Relaxed point defects in BaTi5O11 (P21/c)

Each is one defect in a periodic cell, named by the atoms that it adds and removes. Nearby atoms may have rearranged, and its site needn't be the most stable one. Unless it was free, the lattice is the bulk crystal's, which may come from another functional.

In in place of one Ti atom (Ba8InO88Ti39, charge +1), loosely relaxed in r2SCAN:
136
Lattice="-6.4276 0 7.581 -8.6621 0 -7.5854 0 -14.0913 0" pbc="T T T"
Ti -9.517 -2.252 -6.448
O -8.174 -1.001 -6.343
Ti -8.036 -9.46 -6.148
Ba -9.897 -12.909 -5.833
O -6.604 -10.698 -5.741
O -7.941 -5.85 -5.729
Ti -6.496 -7.189 -5.309
O -10.686 -1.45 -5.024
O -9.254 -10.406 -4.784
O -8.964 -3.382 -4.808
O -7.461 -13.09 -4.589
O -5.998 -1.34 -4.466
O -7.516 -8.441 -4.395
Ti -6.226 -11.835 -4.188
Ti -7.692 -4.711 -4.201
O -4.421 -10.581 -3.841
O -6.167 -5.968 -3.771
O -11.762 -3.53 -3.832
O -10.182 -8.298 -3.572
Ti -9.937 -2.28 -3.423
O -10.29 -12.928 -3.178
Ti -8.687 -9.574 -3.196
O -8.741 -5.685 -3.061
O -8.713 -1.045 -3.009
O -7.158 -10.716 -2.842
O -6.931 -3.696 -2.806
Ti -12.694 -4.799 -2.697
O -5.498 -12.636 -2.581
Ti -5.164 -4.747 -2.6
O -11.41 -6.084 -2.492
O -3.86 -6.036 -2.493
Ti -11.316 -11.668 -2.362
Ti -3.751 -11.611 -2.36
O -11.065 -1.3 -2.106
O -3.547 -1.254 -2.103
Ba -13.149 -8.249 -2.043
Ba -5.61 -8.208 -1.982
Ti -9.828 -6.964 -1.964
O -9.822 -10.471 -1.93
O -2.264 -10.442 -1.947
O -9.573 -3.403 -1.87
Ti -9.641 -13.976 -1.758
Ti -2.105 -13.933 -1.782
Ba -6.3 -1.164 -1.791
O -8.368 -8.342 -1.699
Ti -8.137 -4.592 -1.368
O -8.038 -13.08 -1.302
Ti -6.721 -11.816 -1.187
O -6.403 -5.589 -1.178
O -12.26 -3.625 -1.103
O -12.491 -10.724 -0.976
O -4.956 -10.708 -0.983
O -4.734 -3.639 -0.984
O -3.136 -8.108 -0.791
O -10.772 -12.733 -0.678
O -3.225 -12.697 -0.69
O -10.721 -8.108 -0.744
O -1.592 -5.869 -0.66
O -9.177 -5.867 -0.578
Ti -10.82 -2.503 -0.581
Ti -3.279 -2.4 -0.55
Ti -1.854 -9.334 -0.376
Ti -9.439 -9.347 -0.345
O -9.256 -1.207 -0.223
O -1.739 -1.182 -0.217
O -7.622 -10.539 -0.042
O -7.451 -3.513 0.03
O -13.399 -12.867 0.19
O -5.838 -12.854 0.198
In -13.487 -4.713 0.258
Ti -5.612 -4.782 0.357
Ti -11.862 -11.668 0.529
Ti -4.292 -11.632 0.524
O -5.981 -8.217 0.617
O -4.341 -1.358 0.642
O -13.446 -8.111 0.699
O -11.897 -1.477 0.661
O -4.385 -6.023 0.758
O -2.79 -10.451 0.947
O -10.079 -3.363 0.944
O -2.597 -3.349 0.942
O -10.367 -10.464 0.969
Ti -8.352 -2.25 1.127
O -8.722 -8.507 1.219
O -1.151 -8.492 1.225
O -7.05 -0.976 1.278
Ti -6.957 -9.512 1.444
O -11.859 -5.356 1.473
Ba -8.787 -12.899 1.736
O -6.731 -5.746 1.677
O -5.476 -10.677 1.835
Ti -13.001 -0.18 1.762
Ti -5.444 -0.112 1.758
O -5.254 -3.616 1.899
Ti -5.317 -7.173 2.024
Ba -2.01 -5.885 2.002
O -11.558 -12.855 2.062
O -3.997 -12.799 2.063
Ba -9.363 -5.912 2.123
O -12.466 -4.087 2.065
Ti -11.183 -2.45 2.346
Ti -3.756 -2.441 2.343
O -11.227 -7.992 2.437
O -3.712 -8.072 2.482
Ti -9.963 -9.321 2.607
Ti -2.383 -9.323 2.609
O -9.597 -1.423 2.563
O -8.181 -10.414 2.813
O -7.93 -3.351 2.801
O -6.352 -13.026 2.985
O -6.441 -8.414 3.112
Ti -6.417 -4.506 3.159
O -4.781 -1.166 3.153
Ti -5.101 -11.797 3.387
O -4.896 -5.801 3.492
O -3.263 -10.612 3.742
O -10.639 -3.495 3.856
O -9.073 -8.266 3.991
Ti -8.836 -2.269 4.186
Ti -7.522 -9.503 4.324
O -9.177 -12.893 4.39
O -7.582 -5.627 4.387
O -7.603 -1.026 4.588
O -6.023 -10.676 4.733
O -5.806 -3.643 4.689
O -4.394 -12.632 5.006
Ti -8.707 -6.958 5.559
O -8.528 -3.384 5.703
O -7.225 -8.321 5.847
Ba -5.175 -1.158 5.806
Ti -7.1 -4.626 5.964
O -5.339 -5.683 6.118
O -6.938 -13.041 6.289
Ti -5.606 -11.799 6.39
O -6.451 -10.469 7.521
O -6.467 -3.459 7.491

In in place of one Ti atom (Ba8InO88Ti39, charge +3, atomic moments summing to 1.7 μB), loosely relaxed in r2SCAN:
136
Lattice="-6.4276 0 7.581 -8.6621 0 -7.5854 0 -14.0913 0" pbc="T T T"
Ti -9.518 -2.204 -6.391
O -8.147 -1.003 -6.339
Ti -8.099 -9.532 -6.161
O -7.736 -5.739 -5.947
Ba -9.9 -12.928 -5.84
O -6.629 -10.68 -5.718
Ti -6.598 -7.257 -5.277
O -10.688 -1.436 -5.026
O -9.271 -10.474 -4.775
O -8.988 -3.333 -4.813
O -7.475 -13.066 -4.593
Ti -7.482 -4.474 -4.364
O -5.917 -1.212 -4.439
O -7.618 -8.4 -4.311
Ti -6.241 -11.827 -4.21
O -5.966 -5.796 -4.066
O -4.435 -10.587 -3.823
O -11.76 -3.532 -3.786
O -10.241 -8.428 -3.556
Ti -9.95 -2.297 -3.4
O -8.554 -5.525 -3.262
O -10.283 -12.908 -3.17
Ti -8.725 -9.715 -3.184
O -8.721 -1.046 -3.002
O -6.816 -3.62 -2.86
O -7.183 -10.747 -2.802
O -5.508 -12.674 -2.578
Ti -12.687 -4.763 -2.626
Ti -5.088 -4.747 -2.633
O -11.514 -6.113 -2.457
O -3.822 -6.059 -2.528
Ti -11.364 -11.689 -2.355
Ti -3.784 -11.644 -2.361
In -9.632 -6.918 -2.212
Ba -13.275 -8.242 -2.136
O -11.074 -1.298 -2.099
O -3.533 -1.279 -2.098
Ba -5.596 -8.239 -1.955
O -9.897 -10.47 -1.858
O -2.303 -10.46 -1.916
O -9.591 -3.407 -1.872
Ti -9.643 -13.981 -1.781
Ti -2.099 -13.961 -1.792
Ba -6.282 -1.198 -1.761
O -8.396 -8.495 -1.587
Ti -8.094 -4.557 -1.435
O -8.051 -13.095 -1.278
O -6.329 -5.583 -1.274
Ti -6.653 -11.93 -1.19
O -13.932 -5.581 -1.217
O -12.526 -10.698 -0.982
O -4.974 -10.746 -0.963
O -12.28 -3.657 -0.972
O -4.678 -3.657 -0.988
O -3.155 -8.098 -0.778
O -10.805 -12.734 -0.675
O -3.226 -12.724 -0.681
O -1.591 -5.878 -0.653
O -9.007 -5.799 -0.545
Ti -10.768 -2.446 -0.541
Ti -3.238 -2.423 -0.543
Ti -1.896 -9.319 -0.344
Ti -9.083 -9.683 -0.249
O -11.305 -6.941 -0.176
O -9.234 -1.239 -0.226
O -1.704 -1.198 -0.224
O -0.075 -10.494 -0.055
O -15.03 -3.508 -0.03
O -7.392 -3.515 -0.002
O -7.588 -10.66 0.068
O -5.818 -12.915 0.2
O -13.415 -12.841 0.2
Ti -5.628 -4.768 0.314
Ti -13.516 -4.499 0.272
Ti -11.876 -11.662 0.505
Ti -4.264 -11.682 0.527
O -5.983 -8.21 0.646
O -11.748 -6.069 0.582
O -11.84 -1.372 0.649
O -13.499 -8.185 0.728
O -4.307 -1.387 0.667
O -4.378 -6.003 0.772
O -10.092 -3.392 0.945
O -10.385 -10.451 0.952
O -2.811 -10.469 0.956
O -2.555 -3.363 0.952
Ti -8.332 -2.292 1.148
O -8.763 -8.528 1.191
O -1.184 -8.512 1.252
O -7.034 -1.02 1.282
Ti -6.849 -9.474 1.606
O -6.729 -5.731 1.68
Ba -8.803 -12.971 1.765
O -12.709 -3.679 1.825
Ti -5.44 -0.155 1.778
Ti -12.977 -0.146 1.761
O -5.453 -10.695 1.852
O -5.231 -3.639 1.899
Ti -5.29 -7.106 2.014
Ba -1.926 -5.86 1.96
O -11.562 -12.808 2.067
O -4.002 -12.828 2.076
Ba -9.361 -5.861 2.172
Ti -11.277 -2.454 2.323
Ti -3.747 -2.456 2.345
O -3.726 -8.062 2.499
O -11.311 -8.037 2.469
O -9.566 -1.452 2.541
Ti -10.002 -9.314 2.606
Ti -2.453 -9.348 2.616
O -8.201 -10.424 2.821
O -7.915 -3.39 2.809
O -6.359 -13.06 2.985
O -6.444 -8.438 3.146
Ti -6.374 -4.504 3.163
O -4.779 -1.2 3.171
Ti -5.113 -11.836 3.397
O -4.925 -5.819 3.554
O -3.309 -10.64 3.749
O -10.625 -3.5 3.794
O -9.092 -8.287 3.988
Ti -8.853 -2.26 4.152
O -9.189 -12.904 4.398
Ti -7.614 -9.588 4.381
O -7.541 -5.663 4.427
O -7.606 -1.028 4.568
O -6.055 -10.706 4.734
O -5.787 -3.667 4.734
O -4.413 -12.658 5.023
Ti -8.682 -6.967 5.557
O -8.485 -3.388 5.71
Ba -5.177 -1.143 5.816
O -7.246 -8.35 5.859
Ti -7.102 -4.629 5.974
O -6.945 -13.056 6.288
Ti -5.633 -11.806 6.392

In in place of one Ti atom (Ba8InO88Ti39, atomic moments summing to 0.8 μB), loosely relaxed in r2SCAN:
136
Lattice="-6.4276 0 7.581 -8.6621 0 -7.5854 0 -14.0913 0" pbc="T T T"
Ti -9.502 -2.257 -6.429
O -8.167 -1.009 -6.296
Ti -8.075 -9.512 -6.137
Ba -9.909 -12.925 -5.835
O -6.605 -10.693 -5.733
O -7.904 -5.849 -5.731
O -6.337 -3.656 -5.488
Ti -6.495 -7.222 -5.386
O -10.705 -1.443 -5.027
O -9.285 -10.434 -4.766
O -9.05 -3.402 -4.774
O -7.469 -13.041 -4.594
O -7.564 -8.464 -4.406
O -5.897 -1.154 -4.413
Ti -7.616 -4.603 -4.291
Ti -6.211 -11.818 -4.171
O -6.015 -5.852 -3.972
O -4.397 -10.628 -3.832
O -11.786 -3.51 -3.824
O -10.189 -8.296 -3.575
Ti -9.982 -2.265 -3.42
O -10.283 -12.904 -3.177
Ti -8.678 -9.548 -3.216
O -8.654 -5.684 -3.08
O -8.727 -1.04 -3.016
O -7.156 -10.706 -2.83
O -6.916 -3.685 -2.786
Ti -12.694 -4.783 -2.681
O -5.506 -12.638 -2.564
Ti -5.136 -4.743 -2.607
O -11.373 -6.045 -2.519
O -3.829 -6.033 -2.484
Ti -11.307 -11.642 -2.349
Ti -3.741 -11.636 -2.342
O -11.073 -1.264 -2.103
O -3.551 -1.272 -2.088
Ba -13.125 -8.208 -2.029
Ba -5.583 -8.208 -2.001
Ti -9.777 -6.911 -2.001
O -2.267 -10.45 -1.941
O -9.84 -10.448 -1.915
O -9.577 -3.387 -1.869
Ti -9.641 -13.962 -1.774
Ti -2.097 -13.965 -1.771
Ba -6.302 -1.162 -1.76
O -8.353 -8.337 -1.705
Ti -8.134 -4.572 -1.413
O -8.041 -13.075 -1.291
Ti -6.726 -11.806 -1.18
O -6.376 -5.6 -1.22
O -12.239 -3.562 -1.13
O -12.505 -10.715 -0.975
O -4.955 -10.713 -0.972
O -4.734 -3.645 -0.967
O -10.705 -8.071 -0.755
O -3.132 -8.104 -0.794
O -10.771 -12.718 -0.676
O -3.222 -12.712 -0.673
O -9.146 -5.864 -0.595
O -1.575 -5.874 -0.638
Ti -10.801 -2.459 -0.562
Ti -3.251 -2.448 -0.562
Ti -9.443 -9.309 -0.354
Ti -1.873 -9.335 -0.38
O -9.246 -1.216 -0.221
O -1.725 -1.199 -0.209
O -7.622 -10.532 -0.036
O -0.058 -10.525 -0.04
O -7.475 -3.547 0.047
O -13.393 -12.862 0.2
O -5.844 -12.863 0.205
In -13.308 -4.639 0.345
Ti -5.658 -4.786 0.363
Ti -11.853 -11.644 0.536
Ti -4.299 -11.639 0.536
O -5.975 -8.223 0.62
O -4.336 -1.372 0.649
O -13.477 -8.191 0.681
O -11.887 -1.405 0.659
O -4.403 -6.009 0.774
O -11.818 -6.063 0.941
O -2.808 -10.454 0.953
O -10.367 -10.448 0.966
O -10.153 -3.378 0.956
O -2.595 -3.366 0.951
O -8.727 -8.502 1.24
O -1.165 -8.509 1.231
Ti -8.381 -2.26 1.166
O -7.051 -1.008 1.282
Ti -6.955 -9.516 1.451
Ba -8.79 -12.922 1.75
O -6.758 -5.765 1.692
Ti -5.445 -0.129 1.749
O -5.481 -10.69 1.844
Ti -12.99 -0.13 1.768
O -5.273 -3.634 1.909
Ti -5.314 -7.169 2.021
Ba -1.974 -5.882 2.017
O -11.544 -12.813 2.064
O -3.999 -12.811 2.069
Ba -9.454 -5.9 2.108
Ti -11.337 -2.463 2.34
Ti -3.783 -2.451 2.326
O -3.713 -8.065 2.488
Ti -9.95 -9.343 2.619
Ti -2.398 -9.33 2.612
O -11.282 -8.112 2.581
O -9.574 -1.444 2.556
O -8.163 -10.428 2.825
O -7.955 -3.396 2.813
O -6.355 -13.041 2.989
O -6.429 -8.424 3.122
Ti -6.442 -4.537 3.194
O -4.794 -1.173 3.154
Ti -5.103 -11.821 3.4
O -4.905 -5.811 3.518
O -3.282 -10.606 3.752
O -10.669 -3.485 3.847
O -9.046 -8.27 4.003
Ti -8.875 -2.269 4.165
Ti -7.509 -9.5 4.332
O -9.172 -12.917 4.406
O -7.553 -5.653 4.42
O -7.614 -1.049 4.59
O -6.022 -10.692 4.746
O -5.81 -3.642 4.696
O -4.388 -12.641 5.013
Ti -8.671 -6.94 5.556
O -8.512 -3.398 5.712
Ba -5.176 -1.163 5.804
O -7.206 -8.335 5.869
Ti -7.039 -4.622 6.038
O -5.291 -5.618 6.193
O -6.929 -13.069 6.289
Ti -5.608 -11.809 6.395
O -6.434 -3.475 7.53

In in place of one Ti atom (Ba8InO88Ti39, charge +2, atomic moments summing to 0.9 μB), loosely relaxed in r2SCAN:
136
Lattice="-6.4276 0 7.581 -8.6621 0 -7.5854 0 -14.0913 0" pbc="T T T"
Ti -9.489 -2.244 -6.393
O -8.143 -1.016 -6.331
Ti -8.113 -9.54 -6.15
O -7.783 -5.768 -5.916
Ba -9.9 -12.935 -5.835
O -6.627 -10.686 -5.721
Ti -6.56 -7.261 -5.367
O -10.669 -1.441 -5.037
O -9.283 -10.456 -4.75
O -8.995 -3.36 -4.79
O -7.477 -13.064 -4.594
O -7.586 -8.404 -4.353
O -5.919 -1.221 -4.44
Ti -7.506 -4.542 -4.339
Ti -6.251 -11.821 -4.207
O -5.97 -5.82 -4.066
O -4.425 -10.601 -3.824
O -11.782 -3.478 -3.781
O -10.242 -8.395 -3.538
Ti -9.953 -2.289 -3.405
O -10.283 -12.901 -3.166
Ti -8.707 -9.632 -3.198
O -8.551 -5.563 -3.191
O -8.722 -1.043 -2.999
O -6.812 -3.633 -2.879
O -7.184 -10.729 -2.799
O -11.481 -6.035 -2.662
O -5.51 -12.671 -2.577
Ti -5.09 -4.75 -2.636
Ti -12.694 -4.736 -2.628
O -3.824 -6.062 -2.522
Ti -11.348 -11.672 -2.351
Ti -3.781 -11.645 -2.362
Ba -13.273 -8.218 -2.124
O -11.076 -1.29 -2.096
O -3.532 -1.279 -2.091
Ba -5.598 -8.218 -1.977
In -9.734 -6.892 -2.048
O -2.301 -10.462 -1.912
O -9.889 -10.45 -1.864
O -9.591 -3.402 -1.871
Ti -9.643 -13.977 -1.77
Ti -2.095 -13.968 -1.786
Ba -6.279 -1.204 -1.764
O -8.411 -8.456 -1.576
Ti -8.078 -4.548 -1.428
O -8.043 -13.094 -1.282
O -13.922 -5.598 -1.251
O -6.313 -5.57 -1.265
Ti -6.652 -11.921 -1.194
O -12.526 -10.701 -0.971
O -4.97 -10.742 -0.968
O -12.262 -3.68 -0.978
O -4.669 -3.65 -0.996
O -3.164 -8.098 -0.781
O -10.793 -12.728 -0.669
O -3.218 -12.724 -0.674
O -1.59 -5.878 -0.642
Ti -10.77 -2.456 -0.554
O -8.965 -5.752 -0.497
Ti -3.222 -2.432 -0.545
O -11.46 -7.084 -0.358
Ti -9.087 -9.676 -0.257
Ti -1.912 -9.308 -0.339
O -9.24 -1.224 -0.225
O -1.679 -1.219 -0.226
O -0.089 -10.52 -0.037
O -14.984 -3.571 0.008
O -7.37 -3.463 -0.019
O -7.587 -10.652 0.058
O -13.408 -12.852 0.2
O -5.815 -12.909 0.198
Ti -5.62 -4.748 0.328
Ti -13.441 -4.616 0.297
Ti -11.872 -11.66 0.513
Ti -4.26 -11.67 0.529
O -5.983 -8.204 0.64
O -11.713 -6.13 0.558
O -11.854 -1.383 0.645
O -13.549 -8.207 0.696
O -4.304 -1.379 0.659
O -4.373 -5.986 0.787
O -10.084 -3.373 0.941
O -10.373 -10.464 0.954
O -2.814 -10.467 0.961
O -2.552 -3.367 0.958
Ti -8.335 -2.282 1.146
O -8.755 -8.536 1.198
O -1.195 -8.51 1.261
O -7.04 -1 1.293
Ti -6.848 -9.46 1.604
O -6.739 -5.715 1.659
Ba -8.8 -12.959 1.772
O -12.692 -3.719 1.832
Ti -12.97 -0.154 1.759
Ti -5.438 -0.143 1.769
O -5.451 -10.689 1.851
O -5.237 -3.627 1.912
Ti -5.294 -7.093 2.018
Ba -1.927 -5.863 2.023
O -11.563 -12.811 2.075
O -3.996 -12.818 2.075
Ba -9.434 -5.871 2.114
Ti -11.295 -2.473 2.316
Ti -3.751 -2.44 2.339
O -11.299 -8.067 2.468
O -3.73 -8.053 2.505
O -9.575 -1.446 2.545
Ti -9.982 -9.321 2.606
Ti -2.449 -9.332 2.631
O -8.187 -10.43 2.834
O -7.931 -3.384 2.8
O -6.355 -13.047 2.983
O -6.447 -8.432 3.142
Ti -6.401 -4.518 3.169
O -4.774 -1.179 3.168
Ti -5.106 -11.829 3.401
O -4.973 -5.822 3.541
O -3.308 -10.628 3.757
O -10.621 -3.505 3.789
O -9.087 -8.292 3.992
Ti -8.863 -2.259 4.142
O -9.182 -12.907 4.404
Ti -7.608 -9.585 4.391
O -7.549 -5.662 4.441
O -7.61 -1.031 4.564
O -6.052 -10.706 4.74
O -5.81 -3.656 4.731
O -4.405 -12.65 5.023
Ti -8.672 -6.948 5.553
O -8.473 -3.384 5.714
Ba -5.182 -1.155 5.814
O -7.249 -8.348 5.873
Ti -7.083 -4.624 6.005
O -6.936 -13.067 6.287
Ti -5.629 -11.806 6.395

Al in place of one Ti atom (AlBa8O88Ti39, charge +1), loosely relaxed in r2SCAN:
136
Lattice="-6.4276 0 7.581 -8.6621 0 -7.5854 0 -14.0913 0" pbc="T T T"
Ti -9.406 -2.219 -6.412
O -8.084 -0.952 -6.346
Ti -8.112 -9.512 -6.142
O -7.868 -5.761 -5.861
O -6.679 -10.713 -5.772
Ba -9.949 -12.936 -5.743
Ti -6.446 -7.18 -5.566
O -10.66 -1.458 -5.01
O -9.323 -10.431 -4.768
O -9.027 -3.405 -4.759
O -7.466 -13.07 -4.652
O -7.581 -8.441 -4.455
O -5.824 -1.173 -4.394
Ti -7.546 -4.623 -4.304
Ti -6.241 -11.828 -4.168
O -6.014 -5.827 -3.989
O -4.426 -10.61 -3.845
O -11.762 -3.481 -3.761
O -10.203 -8.29 -3.577
Ti -10.04 -2.418 -3.45
Ti -8.653 -9.508 -3.262
O -8.635 -5.685 -3.117
O -10.359 -12.911 -3.012
O -8.713 -1.09 -3.04
O -7.196 -10.719 -2.84
O -6.898 -3.672 -2.811
O -5.536 -12.648 -2.585
Ti -12.692 -4.768 -2.606
Ti -5.13 -4.754 -2.599
O -11.365 -6.021 -2.503
O -3.821 -6.02 -2.491
Ti -3.747 -11.632 -2.367
Ti -11.412 -11.563 -2.335
Ba -5.583 -8.206 -2.052
O -11.066 -1.345 -2.083
O -3.487 -1.252 -2.06
O -2.31 -10.422 -1.956
Ba -13.143 -8.169 -2.041
Ti -9.78 -6.932 -2.02
O -9.885 -10.492 -1.901
O -9.576 -3.44 -1.859
Ti -9.573 -0.049 -1.868
Ti -2.014 -13.921 -1.712
O -8.358 -8.357 -1.724
Ba -6.243 -1.175 -1.734
Ti -8.098 -4.611 -1.431
O -8.14 -13.057 -1.23
Ti -6.779 -11.826 -1.179
O -13.902 -5.583 -1.221
O -6.343 -5.591 -1.213
O -4.978 -10.715 -1.002
O -12.245 -3.664 -0.952
O -4.702 -3.629 -0.951
O -12.573 -10.705 -0.925
O -10.707 -8.092 -0.806
O -3.149 -8.072 -0.791
O -3.211 -12.695 -0.671
O -9.109 -5.894 -0.617
O -1.572 -5.834 -0.604
O -11.384 -12.845 -0.534
Ti -10.756 -2.495 -0.532
Ti -3.189 -2.461 -0.545
Ti -9.473 -9.341 -0.39
Ti -1.909 -9.323 -0.39
O -9.229 -1.258 -0.229
O -1.662 -1.198 -0.188
O -12.827 -13.09 -0.097
O -7.637 -10.537 -0.051
O -0.097 -10.511 -0.058
O -7.449 -3.568 0.045
O -14.983 -3.529 0.04
O -5.848 -12.872 0.171
Ti -13.183 -4.766 0.394
Ti -5.638 -4.749 0.388
Ti -4.31 -11.619 0.488
O -13.532 -8.217 0.622
O -5.986 -8.201 0.609
Al -11.911 -11.441 0.667
O -11.799 -1.444 0.699
O -4.299 -1.371 0.663
O -11.945 -6.008 0.804
O -4.396 -5.99 0.801
O -10.42 -10.462 0.933
O -2.839 -10.436 0.948
O -10.09 -3.415 0.991
O -2.551 -3.356 0.969
O -8.756 -8.515 1.209
O -1.206 -8.493 1.229
Ti -8.333 -2.299 1.193
O -7.031 -1.018 1.255
Ti -6.989 -9.494 1.422
O -6.747 -5.745 1.724
Ti -5.451 -0.12 1.736
Ba -8.842 -12.935 1.754
O -5.511 -10.668 1.803
Ti -12.847 -0.147 1.801
Ti -5.319 -7.161 2.008
Ba -1.965 -5.873 2.043
O -12.786 -3.657 1.96
O -5.24 -3.635 1.951
O -4.023 -12.789 2.054
O -11.568 -12.719 2.052
Ba -9.501 -5.917 2.053
Ti -11.292 -2.525 2.345
Ti -3.793 -2.439 2.306
O -11.286 -8.085 2.492
O -3.734 -8.056 2.503
Ti -9.986 -9.363 2.565
Ti -2.409 -9.309 2.598
O -9.544 -1.454 2.564
O -8.197 -10.416 2.806
O -7.9 -3.369 2.844
O -6.39 -13.032 2.938
O -6.465 -8.406 3.104
O -4.778 -1.15 3.145
Ti -5.135 -11.807 3.32
Ti -6.452 -4.59 3.266
O -4.898 -5.808 3.591
O -3.325 -10.592 3.749
O -10.647 -3.493 3.852
O -9.095 -8.253 3.979
Ti -8.829 -2.216 4.183
Ti -7.602 -9.408 4.286
O -9.121 -12.9 4.439
O -7.523 -5.647 4.473
O -7.567 -1.002 4.611
O -6.076 -10.665 4.722
O -5.776 -3.658 4.769
O -4.463 -12.588 4.945
Ti -8.655 -6.882 5.6
O -8.444 -3.369 5.734
Ba -5.129 -1.147 5.811
O -7.235 -8.308 5.858
Ti -6.978 -4.553 6.147
Ti -5.631 -11.649 6.251
O -6.833 -13.061 6.426

Al in place of one Ti atom (AlBa8O88Ti39, charge +3), loosely relaxed in r2SCAN:
136
Lattice="-6.4276 0 7.581 -8.6621 0 -7.5854 0 -14.0913 0" pbc="T T T"
Ti -9.483 -2.252 -6.391
O -8.143 -1.02 -6.311
Ti -8.094 -9.517 -6.166
O -7.787 -5.772 -5.925
Ba -9.898 -12.927 -5.826
O -6.63 -10.676 -5.73
Ti -6.524 -7.242 -5.444
O -10.675 -1.479 -5.014
O -8.999 -3.391 -4.783
O -9.299 -10.382 -4.731
O -7.48 -13.045 -4.592
O -7.543 -8.382 -4.406
O -5.916 -1.206 -4.425
Ti -7.571 -4.611 -4.33
Ti -6.262 -11.792 -4.209
O -5.998 -5.834 -4.061
O -4.424 -10.579 -3.83
O -11.735 -3.583 -3.76
O -10.185 -8.176 -3.519
Ti -9.936 -2.314 -3.394
O -10.275 -12.885 -3.167
Ti -8.675 -9.55 -3.2
O -8.689 -5.685 -3.227
O -8.714 -1.051 -3.002
O -7.184 -10.669 -2.808
O -6.901 -3.709 -2.845
O -5.524 -12.649 -2.578
Ti -5.124 -4.765 -2.649
Ti -12.798 -4.703 -2.627
O -3.827 -6.049 -2.539
Ti -11.332 -11.638 -2.352
Ti -3.794 -11.644 -2.363
Al -9.542 -6.905 -2.227
O -11.058 -1.294 -2.096
O -3.53 -1.285 -2.078
Ba -5.595 -8.221 -1.991
O -11.319 -6.194 -1.959
O -2.308 -10.462 -1.911
O -9.883 -10.393 -1.898
Ti -9.635 -13.971 -1.795
Ti -2.092 -13.958 -1.776
O -9.594 -3.424 -1.849
Ba -6.293 -1.218 -1.767
O -8.516 -8.316 -1.634
Ti -8.121 -4.628 -1.415
O -8.044 -13.085 -1.287
Ti -6.658 -11.908 -1.184
O -13.929 -5.587 -1.236
O -6.333 -5.606 -1.245
O -12.52 -10.7 -0.973
O -4.966 -10.736 -0.963
O -4.704 -3.651 -0.978
O -12.307 -3.597 -0.975
O -3.163 -8.09 -0.798
O -10.774 -12.708 -0.673
O -3.221 -12.717 -0.666
O -9.047 -5.962 -0.721
O -1.607 -5.892 -0.653
O -11.581 -6.863 -0.622
Ti -10.772 -2.457 -0.551
Ti -3.215 -2.442 -0.535
Ti -9.11 -9.601 -0.286
Ti -1.919 -9.304 -0.336
O -9.218 -1.242 -0.219
O -1.686 -1.225 -0.209
O -7.602 -10.585 0.001
O -0.089 -10.522 -0.034
O -15 -3.574 0.019
O -7.45 -3.606 0.056
O -13.394 -12.854 0.199
O -5.829 -12.898 0.205
Ti -5.629 -4.745 0.32
Ti -13.381 -4.581 0.317
Ti -11.857 -11.667 0.507
Ti -4.258 -11.656 0.535
O -11.802 -5.976 0.452
O -13.507 -8.215 0.641
O -5.953 -8.221 0.634
O -11.839 -1.37 0.668
O -4.292 -1.404 0.685
O -4.386 -5.995 0.775
O -10.364 -10.426 0.923
O -10.108 -3.388 0.949
O -2.826 -10.43 0.99
O -2.557 -3.388 0.96
O -8.732 -8.508 1.19
O -1.177 -8.487 1.243
Ti -8.357 -2.283 1.154
O -7.016 -1.047 1.287
Ti -6.862 -9.473 1.605
O -6.717 -5.769 1.741
Ba -8.79 -12.966 1.767
Ti -5.424 -0.168 1.777
Ti -12.971 -0.144 1.77
O -5.476 -10.709 1.855
O -12.731 -3.709 1.884
O -5.241 -3.663 1.936
Ti -5.276 -7.137 1.982
Ba -9.458 -5.886 1.975
Ba -1.925 -5.872 1.951
O -11.562 -12.79 2.08
O -3.996 -12.819 2.081
Ti -11.307 -2.468 2.327
O -11.255 -8.028 2.39
Ti -3.748 -2.486 2.352
O -3.705 -8.043 2.505
O -9.56 -1.472 2.55
Ti -9.978 -9.318 2.588
Ti -2.398 -9.285 2.66
O -8.193 -10.427 2.815
O -7.912 -3.414 2.842
O -6.347 -13.079 2.996
O -6.436 -8.442 3.132
Ti -6.448 -4.549 3.175
O -4.762 -1.214 3.175
Ti -5.111 -11.847 3.402
O -4.794 -5.837 3.617
O -3.291 -10.568 3.772
O -10.666 -3.49 3.821
O -9.086 -8.287 3.985
Ti -8.863 -2.267 4.177
O -9.188 -12.908 4.412
Ti -7.614 -9.601 4.397
O -7.497 -5.676 4.452
O -7.611 -1.039 4.581
O -6.062 -10.719 4.741
O -5.735 -3.671 4.74
O -4.386 -12.635 5.018
Ba -4.625 -8.285 5.425
Ti -8.686 -6.963 5.505
O -8.465 -3.4 5.721
Ba -5.17 -1.133 5.832
O -7.254 -8.358 5.857
Ti -7.07 -4.65 6.065
O -6.932 -13.065 6.294
Ti -5.621 -11.803 6.403
